Relaxed structures: F-43m CdTe(110) on P63mc BeO(11-20)

2 cells of CdTe(110) on 3 of BeO(11-20), with [1-10] along [1-100]; the film is strained by +0.9% and +0.3% in the plane and −0.4% along its normal. The learned potential PET-MAD placed the film on the substrate, for up to three pairs of terminations. DFT then relaxed up to 6 Å on each side of the interface, with the rest of the substrate held and the rest of the film rigid, and the same atoms of each slab alone.

The interface (72 Be, 20 Cd, 72 O and 20 Te atoms), relaxed in r2SCAN+rVV10:
184
Lattice="0 4.657 0 -13.0987 0 0 0 0 51.84" pbc="T T F"
O -10.342 0.756 6.744
O -5.976 0.756 6.744
O -1.61 0.756 6.744
O -12.526 3.904 6.744
O -8.159 3.904 6.744
O -3.793 3.904 6.744
Be -8.84 0.61 6.925
Be -4.474 0.61 6.925
Be -0.107 0.61 6.925
Be -11.024 4.052 6.925
Be -6.658 4.052 6.925
Be -2.291 4.052 6.925
O -12.561 1.551 8.04
Be -10.913 1.57 8.008
O -8.194 1.551 8.04
Be -6.546 1.57 8.008
O -3.828 1.551 8.04
Be -2.18 1.57 8.008
Be -13.096 3.09 8.007
O -10.378 3.108 8.039
Be -8.73 3.09 8.007
O -6.012 3.108 8.039
Be -4.364 3.09 8.007
O -1.646 3.108 8.039
O -10.383 0.781 9.397
Be -8.737 0.772 9.413
O -6.017 0.781 9.397
Be -4.371 0.772 9.413
O -1.651 0.781 9.397
Be -0.004 0.772 9.413
O -12.566 3.877 9.397
Be -10.92 3.886 9.413
O -8.2 3.877 9.397
Be -6.554 3.886 9.413
O -3.833 3.877 9.397
Be -2.188 3.886 9.413
O -12.566 1.552 10.735
Be -10.916 1.552 10.735
O -8.2 1.552 10.735
Be -6.549 1.552 10.735
O -3.833 1.552 10.735
Be -2.183 1.552 10.735
O -10.383 3.105 10.735
Be -8.733 3.105 10.735
O -6.016 3.105 10.735
Be -4.366 3.105 10.735
O -1.65 3.105 10.735
Be 0 3.105 10.735
O -10.383 0.776 12.079
Be -8.733 0.776 12.079
O -6.016 0.776 12.079
Be -4.366 0.776 12.079
O -1.65 0.776 12.079
Be 0 0.776 12.079
O -12.566 3.881 12.079
Be -10.916 3.881 12.079
O -8.2 3.881 12.079
Be -6.549 3.881 12.079
O -3.833 3.881 12.079
Be -2.183 3.881 12.079
O -12.566 1.552 13.423
Be -10.916 1.552 13.423
O -8.2 1.552 13.423
Be -6.549 1.552 13.423
O -3.833 1.552 13.423
Be -2.183 1.552 13.423
O -10.383 3.105 13.423
Be -8.733 3.105 13.423
O -6.016 3.105 13.423
Be -4.366 3.105 13.423
O -1.65 3.105 13.423
Be 0 3.105 13.423
O -10.383 0.776 14.768
Be -8.733 0.776 14.768
O -6.016 0.776 14.768
Be -4.366 0.776 14.768
O -1.65 0.776 14.768
Be 0 0.776 14.768
O -12.566 3.881 14.768
Be -10.916 3.881 14.768
O -8.2 3.881 14.768
Be -6.549 3.881 14.768
O -3.833 3.881 14.768
Be -2.183 3.881 14.768
O -12.566 1.552 16.112
Be -10.916 1.552 16.112
O -8.2 1.552 16.112
Be -6.549 1.552 16.112
O -3.833 1.552 16.112
Be -2.183 1.552 16.112
O -10.383 3.105 16.112
Be -8.733 3.105 16.112
O -6.016 3.105 16.112
Be -4.366 3.105 16.112
O -1.65 3.105 16.112
Be 0 3.105 16.112
O -10.38 0.775 17.454
Be -8.73 0.774 17.46
O -6.015 0.771 17.455
Be -4.367 0.776 17.46
O -1.649 0.778 17.455
Be 0.001 0.78 17.458
O -12.564 3.885 17.455
Be -10.916 3.881 17.46
O -8.199 3.878 17.455
Be -6.549 3.876 17.459
O -3.83 3.881 17.454
Be -2.181 3.882 17.46
O -8.2 1.542 18.802
Be -6.549 1.545 18.792
O -3.834 1.547 18.8
O -12.565 1.557 18.789
Be -10.917 1.555 18.78
Be -2.184 1.559 18.783
O -10.384 3.109 18.801
Be -8.734 3.097 18.784
O -6.015 3.099 18.79
Be -4.368 3.101 18.78
O -1.65 3.114 18.802
Be 0.001 3.112 18.791
Be -13.095 0.786 20.187
O -10.378 0.775 20.159
Be -8.727 0.753 20.2
O -6.013 0.754 20.164
Be -4.364 0.757 20.199
O -1.646 0.787 20.157
O -12.562 3.902 20.164
Be -10.913 3.898 20.201
O -8.195 3.869 20.159
Be -6.545 3.87 20.188
O -3.829 3.88 20.158
Be -2.178 3.903 20.199
Be -11.026 1.718 21.267
Be -6.652 1.661 21.324
Be -2.277 1.728 21.276
Be -8.827 2.928 21.278
Be -4.476 2.936 21.265
Be -0.103 2.994 21.322
O -12.531 1.62 21.423
O -5.98 3.036 21.425
O -8.168 1.56 21.466
O -3.78 1.582 21.458
O -10.33 3.071 21.462
O -1.619 3.096 21.465
Te -5.598 0.191 24.135
Te -12.142 4.488 24.133
Cd -10.807 2.171 24.822
Cd -4.26 2.506 24.822
Cd -7.053 0.025 26.519
Cd -0.501 4.647 26.516
Te -8.684 2.339 26.603
Te -2.135 2.333 26.601
Te -11.998 0.007 28.869
Te -5.448 0.007 28.869
Cd -10.379 2.336 28.871
Cd -3.83 2.336 28.871
Cd -7.105 0.007 31.17
Cd -0.555 0.007 31.17
Te -8.723 2.336 31.168
Te -2.174 2.336 31.168
Te -11.998 0.007 33.468
Te -5.448 0.007 33.468
Cd -10.379 2.336 33.469
Cd -3.83 2.336 33.469
Cd -7.105 0.007 35.768
Cd -0.555 0.007 35.768
Te -8.723 2.336 35.767
Te -2.174 2.336 35.767
Te -11.998 0.007 38.066
Te -5.448 0.007 38.066
Cd -10.379 2.336 38.067
Cd -3.83 2.336 38.067
Cd -7.105 0.007 40.366
Cd -0.555 0.007 40.366
Te -8.723 2.336 40.365
Te -2.174 2.336 40.365
Te -11.947 0.024 42.619
Te -5.398 0.024 42.619
Cd -10.317 2.354 42.741
Cd -3.768 2.354 42.741
Cd -7.574 0.027 44.344
Cd -1.025 0.027 44.344
Te -8.867 2.354 45.142
Te -2.318 2.354 45.142

The strained slab of F-43m CdTe(110) alone (20 Cd and 20 Te atoms), relaxed in r2SCAN+rVV10:
40
Lattice="0 4.657 0 -13.0987 0 0 0 0 34.56" pbc="T T F"
Te -12.109 0.028 6.755
Te -5.56 0.028 6.755
Cd -10.811 2.357 7.546
Cd -4.261 2.357 7.546
Cd -7.006 0.024 9.157
Cd -0.457 0.024 9.157
Te -8.64 2.351 9.279
Te -2.091 2.351 9.279
Te -11.963 0.01 11.532
Te -5.414 0.01 11.532
Cd -10.345 2.339 11.534
Cd -3.795 2.339 11.534
Cd -7.07 0.01 13.833
Cd -0.521 0.01 13.833
Te -8.688 2.339 13.831
Te -2.139 2.339 13.831
Te -11.963 0.01 16.13
Te -5.414 0.01 16.13
Cd -10.345 2.339 16.132
Cd -3.795 2.339 16.132
Cd -7.07 0.01 18.431
Cd -0.521 0.01 18.431
Te -8.688 2.339 18.429
Te -2.139 2.339 18.429
Te -11.963 0.01 20.729
Te -5.414 0.01 20.729
Cd -10.345 2.339 20.73
Cd -3.795 2.339 20.73
Cd -7.07 0.01 23.029
Cd -0.521 0.01 23.029
Te -8.688 2.339 23.028
Te -2.139 2.339 23.028
Te -11.913 0.027 25.282
Te -5.363 0.027 25.282
Cd -10.283 2.357 25.404
Cd -3.733 2.357 25.404
Cd -7.54 0.03 27.007
Cd -0.99 0.03 27.007
Te -8.833 2.357 27.805
Te -2.284 2.357 27.805
